Relaxed structures from a DFT study of the reaction O-Si(SiCl3)Cl2* + NH3 → O-Si(SiCl3)Cl(NH2)* + HCl (co-reactant's ligand exchange; following O-H* + Si2Cl6 → O-Si(SiCl3)Cl2* + HCl; the grafted Si is bonded to one O of the surface; SiCl3 = trichlorosilyl) on α-cristobalite SiO2(101) with 4.9 single silanols per nm²

They can include metastable forms and reference structures, such as a clean host or a free molecule. Learned potentials proposed many of the starting structures, and made any amorphous part.

A slab (Cl5H18NO64Si34), relaxed in r2SCAN+rVV10 with the first 40 atoms held:
122
Lattice="12.8567 0 0 -2.0524 12.6918 0 0 0 25" pbc="T T F"
H 7.08 2.814 6
H 3.353 5.987 6
H -0.375 9.16 6
H 8.755 12.333 6
H 1.73 0.184 6.474
H 10.859 3.357 6.474
H 7.132 6.53 6.474
H 3.405 9.703 6.474
O 5.86 1.102 7.332
O 2.133 4.275 7.332
O 11.262 7.448 7.332
O 7.535 10.621 7.332
Si 6.589 2.542 7.355
Si 2.862 5.715 7.355
Si -0.866 8.888 7.355
Si 8.264 12.061 7.355
Si 2.254 0.295 7.843
O 9.267 0.518 7.774
Si 11.383 3.467 7.843
O 5.539 3.691 7.774
Si 7.656 6.64 7.843
O 1.812 6.864 7.774
Si 3.929 9.813 7.843
O 10.941 10.037 7.774
O 0 2.816 7.898
O 9.129 5.989 7.898
O 5.402 9.162 7.898
O 1.675 12.335 7.898
Si 5.232 0.017 8.345
O 2.383 1.84 8.29
Si 1.505 3.19 8.345
O 11.512 5.013 8.29
Si 10.634 6.363 8.345
O 7.785 8.186 8.29
Si 6.907 9.536 8.345
O 4.058 11.358 8.29
O 7.806 2.577 8.414
O 4.078 5.75 8.414
O 0.351 8.923 8.414
O 9.481 12.096 8.414
Si 9.108 1.723 8.848
Si 5.379 4.893 8.848
O 10.41 2.677 8.862
O 6.679 5.85 8.863
Si 1.65 8.064 8.854
O 2.951 9.022 8.865
Si 10.775 11.238 8.852
O -0.772 12.186 8.866
O 5.249 0.625 9.838
O 1.545 3.803 9.839
O 10.675 7.015 9.817
O 6.906 10.172 9.828
O 8.929 1.164 10.349
O 5.19 4.311 10.341
O 10.524 10.683 10.348
O 1.469 7.488 10.355
O 0.128 2.099 11.248
O 9.225 5.328 11.195
Si 4.593 0.409 11.29
Si 0.891 3.528 11.286
Si 10.006 6.745 11.254
O 5.45 8.547 11.291
Si 6.259 9.952 11.287
O 1.723 11.7 11.32
O 3.595 1.638 11.605
O -0.14 4.724 11.624
O 8.979 7.941 11.594
O 5.26 11.169 11.636
Si 9.426 1.379 11.876
Si 5.7 4.538 11.86
Si 1.932 7.669 11.897
Si 11.038 10.826 11.875
O -0.347 10.177 11.991
O 10.884 0.73 12.099
O 7.169 3.919 12.082
O 5.816 6.108 12.217
O 3.41 7.074 12.151
O 9.565 2.941 12.263
O 2.028 9.232 12.308
O -1.663 12.376 12.324
O 5.749 0.425 12.415
Si 12.427 1.078 12.386
O 2.033 3.535 12.438
Si 8.709 4.306 12.351
O 11.17 6.74 12.377
Si 4.956 7.46 12.388
O 7.442 9.945 12.386
Si 1.164 10.593 12.362
O 8.356 0.627 12.811
Si 3.409 2.75 12.771
O 4.65 3.78 12.828
Si -0.382 5.862 12.754
O 0.892 6.86 12.835
Si 8.736 9.05 12.752
O 10.022 10.03 12.848
Si 5.053 12.309 12.769
O -0.249 1.789 13.843
O 8.903 5.041 13.792
O 5.156 8.065 13.892
O 1.324 11.118 13.895
O 8.359 8.306 14.148
H 1.179 12.039 14.135
O 3.204 2.003 14.205
H 9.758 4.912 14.224
O -0.726 5.156 14.178
H 6.073 8.167 14.189
O 4.866 11.605 14.199
H 0.59 1.657 14.297
H -0.414 4.254 14.312
H 8.675 7.402 14.268
H 3.956 1.956 14.808
H 4.083 9.309 15.031
H 2.697 10.232 14.978
Cl 6.724 2.526 15.21
N 3.526 10.006 15.538
Cl 9.663 1.13 15.803
Si 4.555 11.643 15.814
Si 7.665 1.019 16.299
H 3.216 9.598 16.414
Cl 2.702 12.484 16.538
Cl 5.844 10.537 17.059
Cl 7.524 1.54 18.276

A slab (Cl5H18NO64Si34), relaxed in r2SCAN+rVV10 with the first 40 atoms held:
122
Lattice="12.8567 0 0 -2.0524 12.6918 0 0 0 25" pbc="T T F"
H 7.08 2.814 6
H 3.353 5.987 6
H -0.375 9.16 6
H 8.755 12.333 6
H 1.73 0.184 6.474
H 10.859 3.357 6.474
H 7.132 6.53 6.474
H 3.405 9.703 6.474
O 5.86 1.102 7.332
O 2.133 4.275 7.332
O 11.262 7.448 7.332
O 7.535 10.621 7.332
Si 6.589 2.542 7.355
Si 2.862 5.715 7.355
Si -0.866 8.888 7.355
Si 8.264 12.061 7.355
Si 2.254 0.295 7.843
O 9.267 0.518 7.774
Si 11.383 3.467 7.843
O 5.539 3.691 7.774
Si 7.656 6.64 7.843
O 1.812 6.864 7.774
Si 3.929 9.813 7.843
O 10.941 10.037 7.774
O 0 2.816 7.898
O 9.129 5.989 7.898
O 5.402 9.162 7.898
O 1.675 12.335 7.898
Si 5.232 0.017 8.345
O 2.383 1.84 8.29
Si 1.505 3.19 8.345
O 11.512 5.013 8.29
Si 10.634 6.363 8.345
O 7.785 8.186 8.29
Si 6.907 9.536 8.345
O 4.058 11.358 8.29
O 7.806 2.577 8.414
O 4.078 5.75 8.414
O 0.351 8.923 8.414
O 9.481 12.096 8.414
Si 10.777 11.237 8.845
Si 9.109 1.721 8.851
O 10.408 2.678 8.863
Si 5.378 4.894 8.852
O 6.68 5.849 8.863
Si 1.647 8.066 8.852
O 2.954 9.016 8.864
O -0.774 12.19 8.865
O 5.238 0.627 9.842
O 1.546 3.823 9.828
O 10.637 7.022 9.82
O 6.958 10.154 9.829
O 1.423 7.503 10.349
O 10.543 10.647 10.325
O 8.955 1.147 10.357
O 5.193 4.325 10.352
O 0.126 2.141 11.246
O 9.255 5.325 11.238
Si 4.621 0.384 11.313
Si 0.904 3.562 11.28
Si 10.016 6.753 11.282
O 5.497 8.519 11.291
Si 6.304 9.917 11.276
O 1.821 11.646 11.352
O -0.125 4.753 11.628
O 5.289 11.144 11.56
O 3.618 1.59 11.682
O 8.981 7.931 11.686
Si -1.748 10.834 11.828
Si 9.471 1.362 11.878
Si 5.705 4.527 11.876
Si 1.951 7.663 11.871
O -0.294 10.156 11.945
O 3.426 7.023 11.998
O 10.932 0.729 12.143
O 7.179 3.907 12.075
O -1.586 12.396 12.201
O 9.564 2.918 12.272
O 5.823 6.089 12.274
O 2.092 9.213 12.316
O 5.826 0.422 12.402
Si 12.495 1.077 12.369
O 2.062 3.567 12.408
Si 8.715 4.292 12.372
O 11.205 6.771 12.372
Si 4.942 7.434 12.367
O 7.472 9.958 12.396
Si 1.201 10.567 12.402
Si 5.101 12.258 12.706
O 8.437 0.549 12.835
Si 3.4 2.747 12.801
O 4.672 3.744 12.839
Si -0.354 5.892 12.76
O 0.937 6.861 12.843
Si 8.803 9.106 12.786
O 10.063 10.112 12.827
O 8.875 4.981 13.832
O -0.129 1.702 13.854
O 5.129 8.002 13.877
O 1.113 11.166 13.891
H 4.65 8.79 14.146
O 4.958 11.466 14.114
H 0.769 1.637 14.208
H 9.765 5.019 14.205
O -0.73 5.203 14.184
O 3.077 2.117 14.26
O 8.618 8.55 14.299
H -0.292 4.38 14.418
H 8.166 7.709 14.419
H 1.87 11.405 14.445
H 7.587 11.945 14.552
H 3.75 1.607 14.726
H 7.289 10.399 15.029
Cl 6.76 2.706 15.24
N 7.211 11.378 15.312
Si 5.26 11.858 15.678
Cl 9.857 1.796 15.879
H 7.822 11.504 16.114
Cl 3.112 12.41 16.067
Si 7.88 1.366 16.288
Cl 5.226 10.291 17.021
Cl 7.589 1.627 18.286

A slab (Cl5H18NO64Si34), relaxed in r2SCAN+rVV10 with the first 40 atoms held:
122
Lattice="12.8567 0 0 -2.0524 12.6918 0 0 0 25" pbc="T T F"
H 7.08 2.814 6
H 3.353 5.987 6
H -0.375 9.16 6
H 8.755 12.333 6
H 1.73 0.184 6.474
H 10.859 3.357 6.474
H 7.132 6.53 6.474
H 3.405 9.703 6.474
O 5.86 1.102 7.332
O 2.133 4.275 7.332
O 11.262 7.448 7.332
O 7.535 10.621 7.332
Si 6.589 2.542 7.355
Si 2.862 5.715 7.355
Si -0.866 8.888 7.355
Si 8.264 12.061 7.355
Si 2.254 0.295 7.843
O 9.267 0.518 7.774
Si 11.383 3.467 7.843
O 5.539 3.691 7.774
Si 7.656 6.64 7.843
O 1.812 6.864 7.774
Si 3.929 9.813 7.843
O 10.941 10.037 7.774
O 0 2.816 7.898
O 9.129 5.989 7.898
O 5.402 9.162 7.898
O 1.675 12.335 7.898
Si 5.232 0.017 8.345
O 2.383 1.84 8.29
Si 1.505 3.19 8.345
O 11.512 5.013 8.29
Si 10.634 6.363 8.345
O 7.785 8.186 8.29
Si 6.907 9.536 8.345
O 4.058 11.358 8.29
O 7.806 2.577 8.414
O 4.078 5.75 8.414
O 0.351 8.923 8.414
O 9.481 12.096 8.414
Si 10.777 11.238 8.845
Si 9.109 1.721 8.852
O 10.409 2.677 8.863
Si 5.378 4.893 8.852
O 6.68 5.848 8.864
Si 1.647 8.065 8.853
O 2.954 9.016 8.865
O -0.774 12.19 8.865
O 5.233 0.638 9.835
O 1.549 3.827 9.826
O 10.649 7.02 9.819
O 6.948 10.148 9.834
O 1.429 7.491 10.347
O 10.541 10.655 10.328
O 8.952 1.156 10.361
O 5.192 4.322 10.351
O 0.13 2.14 11.238
O 9.247 5.324 11.223
Si 4.619 0.392 11.306
Si 0.902 3.563 11.275
Si 10.014 6.75 11.273
O 5.516 8.517 11.32
Si 6.307 9.925 11.293
O 1.831 11.648 11.349
O -0.133 4.752 11.62
O 5.294 11.152 11.576
O 3.602 1.59 11.673
O 8.982 7.933 11.662
Si -1.75 10.84 11.831
Si 9.466 1.367 11.884
Si 5.696 4.523 11.878
Si 1.943 7.66 11.873
O -0.293 10.171 11.941
O 3.415 7.014 12.026
O 10.93 0.741 12.139
O 7.174 3.915 12.085
O -1.595 12.401 12.215
O 9.558 2.925 12.283
O 5.799 6.081 12.287
O 2.078 9.21 12.301
O 5.83 0.453 12.382
Si 12.492 1.086 12.368
O 2.058 3.575 12.407
Si 8.712 4.3 12.366
O 11.193 6.763 12.377
Si 4.932 7.441 12.378
O 7.486 9.967 12.404
Si 1.205 10.571 12.397
Si 5.09 12.275 12.714
O 8.436 0.554 12.842
Si 3.389 2.741 12.796
O 4.666 3.733 12.84
Si -0.363 5.884 12.757
O 0.924 6.858 12.843
Si 8.809 9.095 12.776
O 10.068 10.104 12.826
O -0.132 1.73 13.846
O 8.89 5.014 13.818
O 5.096 8.15 13.83
O 1.123 11.169 13.887
O 4.901 11.52 14.126
H 0.764 1.656 14.205
H 9.781 4.998 14.194
O -0.734 5.181 14.177
O 3.06 2.111 14.253
H 8.464 7.54 14.347
O 8.609 8.488 14.267
H -0.338 4.325 14.37
H 1.886 11.388 14.441
H 4.68 7.766 14.604
H 7.535 11.814 14.597
H 3.721 1.573 14.708
H 7.116 10.279 15.012
Cl 6.855 2.691 15.265
N 7.117 11.249 15.335
Si 5.197 11.83 15.699
Cl 9.906 1.654 15.927
H 7.732 11.296 16.142
Cl 3.072 12.462 16.088
Si 7.91 1.306 16.328
Cl 5.091 10.268 17.051
Cl 7.619 1.599 18.323

A slab (Cl5H18NO64Si34), relaxed in r2SCAN+rVV10 with the first 40 atoms held:
122
Lattice="12.8567 0 0 -2.0524 12.6918 0 0 0 25" pbc="T T F"
H 7.08 2.814 6
H 3.353 5.987 6
H -0.375 9.16 6
H 8.755 12.333 6
H 1.73 0.184 6.474
H 10.859 3.357 6.474
H 7.132 6.53 6.474
H 3.405 9.703 6.474
O 5.86 1.102 7.332
O 2.133 4.275 7.332
O 11.262 7.448 7.332
O 7.535 10.621 7.332
Si 6.589 2.542 7.355
Si 2.862 5.715 7.355
Si -0.866 8.888 7.355
Si 8.264 12.061 7.355
Si 2.254 0.294 7.843
O 9.266 0.518 7.774
Si 11.383 3.467 7.843
O 5.539 3.691 7.774
Si 7.656 6.64 7.843
O 1.812 6.864 7.774
Si 3.929 9.813 7.843
O 10.942 10.037 7.774
O 0 2.816 7.898
O 9.129 5.989 7.898
O 5.402 9.162 7.898
O 1.675 12.335 7.898
Si 5.232 0.017 8.345
O 2.383 1.84 8.29
Si 1.505 3.19 8.345
O 11.512 5.013 8.29
Si 10.634 6.363 8.345
O 7.785 8.186 8.29
Si 6.907 9.536 8.345
O 4.058 11.358 8.29
O 7.806 2.577 8.414
O 4.078 5.75 8.414
O 0.351 8.923 8.414
O 9.48 12.096 8.414
Si 9.104 1.722 8.843
Si 5.375 4.892 8.846
O 10.41 2.672 8.866
O 6.68 5.844 8.865
Si 1.652 8.066 8.853
O 2.953 9.023 8.864
Si 10.775 11.239 8.855
O -0.772 12.187 8.866
O 5.274 0.636 9.831
O 1.553 3.795 9.843
O 10.678 6.98 9.836
O 6.928 10.173 9.826
O 8.876 1.151 10.331
O 5.151 4.309 10.333
O 1.482 7.503 10.358
O 10.541 10.693 10.358
Si 4.629 0.391 11.283
O 0.176 2.105 11.296
Si 0.946 3.53 11.315
O 9.289 5.297 11.289
Si 10.072 6.714 11.306
O 5.551 8.471 11.269
Si 6.303 9.905 11.285
O 1.767 11.679 11.281
O 3.621 1.602 11.616
O 5.259 11.08 11.647
O -0.077 4.726 11.667
O 9.04 7.907 11.653
Si 9.427 1.313 11.84
Si 5.724 4.482 11.834
O 7.189 3.822 11.942
Si 1.981 7.685 11.888
Si 11.066 10.838 11.882
O 10.893 0.652 11.953
O -0.313 10.197 11.987
O 3.461 7.075 12.103
O 5.856 6.041 12.236
O 9.561 2.859 12.291
Si 8.701 4.228 12.347
O 2.079 9.247 12.312
Si 1.203 10.601 12.348
O 5.795 0.388 12.402
Si 12.398 1.07 12.363
O 2.11 3.529 12.441
O 11.245 6.718 12.414
Si 5.012 7.41 12.369
O 7.486 9.924 12.383
O -1.662 12.382 12.358
O 8.407 0.523 12.804
Si 3.457 2.708 12.79
O 4.721 3.716 12.843
Si -0.288 5.863 12.808
O 0.958 6.898 12.847
Si 8.785 9.045 12.775
Si 5.076 12.24 12.76
O 10.066 10.028 12.861
O 12.466 1.843 13.795
O 8.804 4.945 13.803
O 5.187 8.035 13.87
O 1.37 11.168 13.869
H 1.152 12.083 14.084
O 3.31 1.934 14.211
H 6.096 8.141 14.187
O 8.397 8.352 14.195
O 4.882 11.552 14.198
H -0.434 4.226 14.303
O -0.459 5.188 14.263
H 8.832 7.522 14.416
H 11.984 1.465 14.537
H 8.615 4.392 14.569
H 4.024 2.019 14.85
H 2.688 10.242 14.94
H 4.025 9.243 14.952
Cl 7.19 2.412 15.316
N 3.504 9.947 15.488
Cl 9.957 0.602 15.782
Si 4.625 11.501 15.814
Si 7.956 0.747 16.337
H 3.175 9.518 16.347
Cl 2.897 12.442 16.638
Cl 5.875 10.272 16.983
Cl 7.968 1.264 18.318

A slab (Cl5H15O64Si34), relaxed in r2SCAN+rVV10 with the first 40 atoms held:
118
Lattice="12.8567 0 0 -2.0524 12.6918 0 0 0 25" pbc="T T F"
H 7.08 2.814 6
H 3.353 5.987 6
H -0.375 9.16 6
H 8.755 12.333 6
H 1.73 0.184 6.474
H 10.859 3.357 6.474
H 7.132 6.53 6.474
H 3.405 9.703 6.474
O 5.86 1.102 7.332
O 2.133 4.275 7.332
O 11.262 7.448 7.332
O 7.535 10.621 7.332
Si 6.589 2.542 7.355
Si 2.862 5.715 7.355
Si -0.866 8.888 7.355
Si 8.264 12.061 7.355
Si 2.254 0.294 7.843
O 9.266 0.518 7.774
Si 11.383 3.467 7.843
O 5.539 3.691 7.774
Si 7.656 6.64 7.843
O 1.812 6.864 7.774
Si 3.929 9.813 7.843
O 10.942 10.037 7.774
O 0 2.816 7.898
O 9.129 5.989 7.898
O 5.402 9.162 7.898
O 1.675 12.335 7.898
Si 5.232 0.017 8.345
O 2.383 1.84 8.29
Si 1.505 3.19 8.345
O 11.512 5.013 8.29
Si 10.634 6.363 8.345
O 7.785 8.186 8.29
Si 6.907 9.536 8.345
O 4.058 11.358 8.29
O 7.806 2.577 8.414
O 4.078 5.75 8.414
O 0.351 8.923 8.414
O 9.48 12.096 8.414
Si 9.109 1.722 8.848
O 10.409 2.678 8.863
Si 5.378 4.892 8.854
O 6.679 5.848 8.863
Si 1.649 8.065 8.855
O 2.953 9.02 8.864
Si 10.777 11.237 8.852
O -0.774 12.19 8.865
O 5.247 0.638 9.834
O 1.531 3.832 9.824
O 10.664 7.014 9.818
O 6.918 10.158 9.834
O 5.192 4.309 10.35
O 10.554 10.666 10.345
O 8.943 1.154 10.35
O 1.443 7.506 10.357
O 0.109 2.151 11.246
O 9.182 5.365 11.217
Si 4.581 0.399 11.28
Si 0.871 3.581 11.269
Si 9.983 6.773 11.254
O 5.466 8.529 11.307
Si 6.267 9.933 11.291
O 1.73 11.683 11.277
O 3.577 1.618 11.615
O -0.163 4.775 11.604
O 8.974 7.985 11.586
O 5.266 11.165 11.608
Si 9.434 1.398 11.874
Si 5.672 4.527 11.883
Si 1.924 7.684 11.895
Si 11.058 10.853 11.872
O -0.332 10.209 12.049
O 10.89 0.768 12.147
O 7.147 3.919 12.125
O 3.394 7.06 12.101
O 9.55 2.964 12.238
O 5.782 6.092 12.25
O 2.039 9.243 12.316
O -1.653 12.415 12.26
O 5.75 0.415 12.401
Si 12.446 1.113 12.385
O 2.033 3.613 12.394
Si 8.688 4.323 12.362
O 11.141 6.77 12.384
Si 4.928 7.455 12.405
O 7.434 9.959 12.41
Si 1.194 10.616 12.377
Si -0.402 5.901 12.747
Si 5.061 12.31 12.722
O 8.356 0.64 12.814
Si 3.352 2.749 12.755
O 4.63 3.736 12.837
O 0.874 6.891 12.838
Si 8.75 9.084 12.76
O 10.019 10.085 12.844
O -0.173 1.787 13.849
O 8.91 5.016 13.821
O 1.356 11.341 13.827
O 5.045 8.064 13.899
H 0.734 1.748 14.184
O 2.998 2.041 14.178
H 9.806 4.951 14.18
O -0.768 5.185 14.163
O 8.441 8.336 14.167
O 4.905 11.601 14.172
H 8.71 7.414 14.254
H 5.922 8.251 14.255
H 3.449 1.218 14.393
H -0.362 4.334 14.355
H 1.806 10.872 14.535
Cl 6.632 2.479 15.335
Cl 9.824 1.596 15.711
Si 5.194 11.736 15.747
Si 7.912 1.214 16.298
Cl 6.598 10.38 16.312
Cl 3.431 11.338 16.718
Cl 7.766 1.493 18.309

A slab (Cl5H15O64Si34), relaxed in r2SCAN+rVV10 with the first 40 atoms held:
118
Lattice="12.8567 0 0 -2.0524 12.6918 0 0 0 25" pbc="T T F"
H 7.08 2.814 6
H 3.353 5.987 6
H -0.375 9.16 6
H 8.755 12.333 6
H 1.73 0.184 6.474
H 10.859 3.357 6.474
H 7.132 6.53 6.474
H 3.405 9.703 6.474
O 5.86 1.102 7.332
O 2.133 4.275 7.332
O 11.262 7.448 7.332
O 7.535 10.621 7.332
Si 6.589 2.542 7.355
Si 2.862 5.715 7.355
Si -0.866 8.888 7.355
Si 8.264 12.061 7.355
Si 2.254 0.294 7.843
O 9.266 0.518 7.774
Si 11.383 3.467 7.843
O 5.539 3.691 7.774
Si 7.656 6.64 7.843
O 1.812 6.864 7.774
Si 3.929 9.813 7.843
O 10.942 10.037 7.774
O 0 2.816 7.898
O 9.129 5.989 7.898
O 5.402 9.162 7.898
O 1.675 12.335 7.898
Si 5.232 0.017 8.345
O 2.383 1.84 8.29
Si 1.505 3.19 8.345
O 11.512 5.013 8.29
Si 10.634 6.363 8.345
O 7.785 8.186 8.29
Si 6.907 9.536 8.345
O 4.058 11.358 8.29
O 7.806 2.577 8.414
O 4.078 5.75 8.414
O 0.351 8.923 8.414
O 9.48 12.096 8.414
Si 9.107 1.721 8.846
Si 5.374 4.892 8.846
O 10.408 2.677 8.865
O 6.681 5.842 8.866
Si 1.652 8.066 8.856
O 2.954 9.023 8.862
Si 10.776 11.238 8.851
O -0.774 12.189 8.865
O 5.267 0.643 9.831
O 1.532 3.819 9.833
O 10.677 6.981 9.834
O 6.927 10.168 9.831
O 8.922 1.149 10.345
O 5.148 4.297 10.33
O 10.537 10.673 10.343
O 1.479 7.503 10.358
Si 4.615 0.378 11.277
O 0.124 2.123 11.251
Si 0.891 3.55 11.286
O 9.232 5.342 11.288
Si 10.05 6.741 11.297
O 5.551 8.482 11.292
Si 6.309 9.907 11.297
O 1.771 11.665 11.262
O 3.597 1.583 11.624
O 9.044 7.956 11.632
O -0.128 4.743 11.657
O 5.28 11.104 11.655
Si 5.696 4.488 11.837
Si 9.442 1.352 11.862
Si 1.985 7.694 11.889
Si 11.091 10.836 11.855
O 7.158 3.819 11.981
O -0.302 10.177 11.961
O 10.9 0.704 12.076
O 3.458 7.066 12.086
O 5.84 6.041 12.23
O 9.558 2.91 12.271
Si 8.671 4.259 12.342
O 2.084 9.252 12.304
O -1.615 12.396 12.269
O 5.784 0.392 12.398
Si 12.441 1.074 12.366
O 2.06 3.531 12.408
O 11.21 6.721 12.418
Si 5 7.418 12.393
O 7.49 9.945 12.4
Si 1.208 10.602 12.36
Si 5.078 12.27 12.747
O 8.386 0.588 12.82
Si 3.409 2.72 12.757
O 4.677 3.716 12.836
Si -0.304 5.89 12.8
O 0.95 6.9 12.835
Si 8.803 9.078 12.775
O 10.075 10.074 12.854
O 12.565 1.74 13.845
O 8.801 4.963 13.808
O 5.159 8.011 13.889
O 1.329 11.222 13.85
H 1.079 12.138 14.004
H 0.592 1.872 14.207
O 3.176 1.971 14.192
H 6.049 8.176 14.221
O 8.466 8.365 14.196
O 4.914 11.616 14.219
O -0.414 5.234 14.273
H 11.911 4.438 14.363
H 8.891 7.519 14.373
H 8.489 4.451 14.56
H 3.802 2.148 14.898
Cl 6.708 2.565 15.303
Cl 9.877 1.69 15.674
Si 5.253 11.771 15.779
Si 7.982 1.262 16.284
Cl 6.737 10.486 16.301
Cl 3.578 11.404 16.866
Cl 7.832 1.614 18.282

A slab (Cl4H17NO64Si34), relaxed in r2SCAN+rVV10 with the first 40 atoms held:
120
Lattice="12.8567 0 0 -2.0524 12.6918 0 0 0 25" pbc="T T F"
H 7.08 2.814 6
H 3.353 5.987 6
H -0.375 9.16 6
H 8.755 12.333 6
H 1.73 0.184 6.474
H 10.859 3.357 6.474
H 7.132 6.53 6.474
H 3.405 9.703 6.474
O 5.86 1.102 7.332
O 2.133 4.275 7.332
O 11.262 7.448 7.332
O 7.535 10.621 7.332
Si 6.589 2.542 7.355
Si 2.862 5.715 7.355
Si -0.866 8.888 7.355
Si 8.264 12.061 7.355
Si 2.254 0.295 7.843
O 9.267 0.518 7.774
Si 11.383 3.467 7.843
O 5.539 3.691 7.774
Si 7.656 6.64 7.843
O 1.812 6.864 7.774
Si 3.929 9.813 7.843
O 10.941 10.037 7.774
O 0 2.816 7.898
O 9.129 5.989 7.898
O 5.402 9.162 7.898
O 1.675 12.335 7.898
Si 5.232 0.017 8.345
O 2.383 1.84 8.29
Si 1.505 3.19 8.345
O 11.512 5.013 8.29
Si 10.634 6.363 8.345
O 7.785 8.186 8.29
Si 6.907 9.536 8.345
O 4.058 11.358 8.29
O 7.806 2.577 8.414
O 4.078 5.75 8.414
O 0.351 8.923 8.414
O 9.481 12.096 8.414
Si 9.109 1.723 8.848
Si 10.78 11.239 8.848
O 10.409 2.678 8.863
Si 5.377 4.892 8.859
O 6.679 5.848 8.863
Si 1.643 8.063 8.85
O 2.953 9.013 8.867
O -0.771 12.19 8.865
O 5.268 0.627 9.84
O 1.555 3.848 9.814
O 10.662 7.016 9.818
O 6.921 10.118 9.853
O 1.369 7.493 10.334
O 10.564 10.678 10.345
O 8.943 1.156 10.351
O 5.201 4.32 10.361
O 0.184 2.099 11.184
O 9.215 5.339 11.214
Si 4.648 0.364 11.304
Si 0.908 3.546 11.253
Si 10.014 6.746 11.263
Si 6.312 9.905 11.331
O 1.842 11.624 11.303
O 5.517 8.507 11.421
O -0.16 4.701 11.611
O 8.999 7.943 11.639
O 5.318 11.141 11.649
O 3.608 1.548 11.652
Si 1.928 7.608 11.847
Si 9.472 1.385 11.864
Si 5.684 4.512 11.899
O 3.398 6.959 11.889
Si -1.74 10.848 11.856
O -0.273 10.196 11.986
O 10.942 0.767 12.085
O 7.167 3.908 12.117
O 9.574 2.947 12.25
Si 12.494 1.104 12.348
O 5.773 6.064 12.322
O 2.063 9.155 12.313
O -1.605 12.4 12.286
O 5.824 0.407 12.418
O 2.072 3.578 12.374
Si 8.707 4.305 12.36
O 11.186 6.732 12.376
Si 4.862 7.402 12.422
O 7.506 9.955 12.43
Si 1.255 10.55 12.364
Si -0.375 5.837 12.746
O 8.438 0.604 12.829
Si 3.378 2.707 12.762
O 4.662 3.681 12.842
O 0.919 6.804 12.828
Si 8.826 9.08 12.777
O 10.103 10.064 12.837
Si 5.126 12.293 12.761
O -0.141 1.842 13.785
O 8.918 5.007 13.819
O 1.406 11.255 13.827
O 4.688 7.923 13.924
H 0.757 1.792 14.145
O 2.997 2.022 14.192
H 9.823 4.977 14.162
O -0.747 5.123 14.162
O 8.603 8.395 14.237
O 4.978 11.605 14.217
H -0.43 4.221 14.291
H 8.626 7.431 14.274
H 3.432 1.191 14.412
H 5.265 8.532 14.432
H 1.612 10.693 14.578
H 7.083 9.379 15.268
Cl 8.961 11.998 15.289
N 6.153 9.575 15.636
Si 5.582 11.193 15.653
Cl 9.029 1.93 15.867
Si 7.295 12.65 16.284
H 6.014 9.047 16.488
Cl 4.054 11.253 17.017
Cl 7.632 12.456 18.29

A slab (Cl4H17NO64Si34), relaxed in r2SCAN+rVV10 with the first 40 atoms held:
120
Lattice="12.8567 0 0 -2.0524 12.6918 0 0 0 25" pbc="T T F"
H 7.08 2.814 6
H 3.353 5.987 6
H -0.375 9.16 6
H 8.755 12.333 6
H 1.73 0.184 6.474
H 10.859 3.357 6.474
H 7.132 6.53 6.474
H 3.405 9.703 6.474
O 5.86 1.102 7.332
O 2.133 4.275 7.332
O 11.262 7.448 7.332
O 7.535 10.621 7.332
Si 6.589 2.542 7.355
Si 2.862 5.715 7.355
Si -0.866 8.888 7.355
Si 8.264 12.061 7.355
Si 2.254 0.295 7.843
O 9.267 0.518 7.774
Si 11.383 3.467 7.843
O 5.539 3.691 7.774
Si 7.656 6.64 7.843
O 1.812 6.864 7.774
Si 3.929 9.813 7.843
O 10.941 10.037 7.774
O 0 2.816 7.898
O 9.129 5.989 7.898
O 5.402 9.162 7.898
O 1.675 12.335 7.898
Si 5.232 0.017 8.345
O 2.383 1.84 8.29
Si 1.505 3.19 8.345
O 11.512 5.013 8.29
Si 10.634 6.363 8.345
O 7.785 8.186 8.29
Si 6.907 9.536 8.345
O 4.058 11.358 8.29
O 7.806 2.577 8.414
O 4.078 5.75 8.414
O 0.351 8.923 8.414
O 9.481 12.096 8.414
Si 10.78 11.238 8.848
Si 9.109 1.723 8.85
O 10.409 2.678 8.863
Si 5.377 4.892 8.858
O 6.68 5.848 8.863
Si 1.643 8.063 8.85
O 2.953 9.014 8.867
O -0.773 12.192 8.864
O 5.258 0.634 9.836
O 1.548 3.847 9.815
O 10.654 7.016 9.819
O 6.93 10.12 9.849
O 1.377 7.495 10.336
O 10.571 10.667 10.342
O 8.949 1.161 10.357
O 5.199 4.323 10.36
O 0.143 2.136 11.2
O 9.205 5.356 11.23
Si 4.623 0.382 11.295
Si 0.892 3.571 11.255
Si 10.005 6.763 11.268
Si 6.302 9.925 11.321
O 1.805 11.648 11.297
O 5.499 8.531 11.419
O 3.596 1.578 11.639
O -0.158 4.743 11.605
O 8.995 7.969 11.638
O 5.314 11.175 11.598
Si 9.46 1.393 11.878
Si 5.679 4.526 11.898
O 3.395 6.974 11.914
Si 1.929 7.63 11.85
Si -1.745 10.861 11.855
O -0.284 10.204 12.018
O 10.928 0.771 12.121
O 7.158 3.917 12.123
O -1.602 12.422 12.245
O 9.562 2.957 12.259
O 5.776 6.082 12.308
O 2.072 9.182 12.295
O 5.801 0.421 12.407
Si 12.485 1.114 12.354
O 2.054 3.594 12.38
Si 8.697 4.316 12.371
O 11.177 6.759 12.38
Si 4.866 7.419 12.425
O 7.486 9.975 12.429
Si 1.249 10.567 12.371
Si -0.379 5.871 12.748
Si 5.104 12.302 12.732
O 8.409 0.619 12.834
Si 3.367 2.729 12.758
O 4.647 3.707 12.842
O 0.911 6.842 12.835
Si 8.813 9.108 12.774
O 10.077 10.108 12.84
O -0.125 1.81 13.807
O 8.9 5.015 13.831
O 1.414 11.256 13.837
O 4.716 7.936 13.933
H 0.785 1.777 14.137
O 2.992 2.038 14.186
H 9.799 4.979 14.188
O -0.747 5.154 14.163
O 8.595 8.432 14.238
O 4.931 11.554 14.154
H -0.391 4.272 14.318
H 8.607 7.469 14.287
H 3.448 1.223 14.418
H 5.305 8.534 14.436
H 1.802 10.737 14.546
H 7.088 9.548 15.274
Cl 10.511 0.227 15.678
N 6.155 9.65 15.666
Si 5.367 11.17 15.654
Cl 7.744 2.044 15.988
Si 8.639 0.279 16.494
H 6.09 9.111 16.52
Cl 3.665 10.933 16.781
Cl 8.806 0.174 18.526
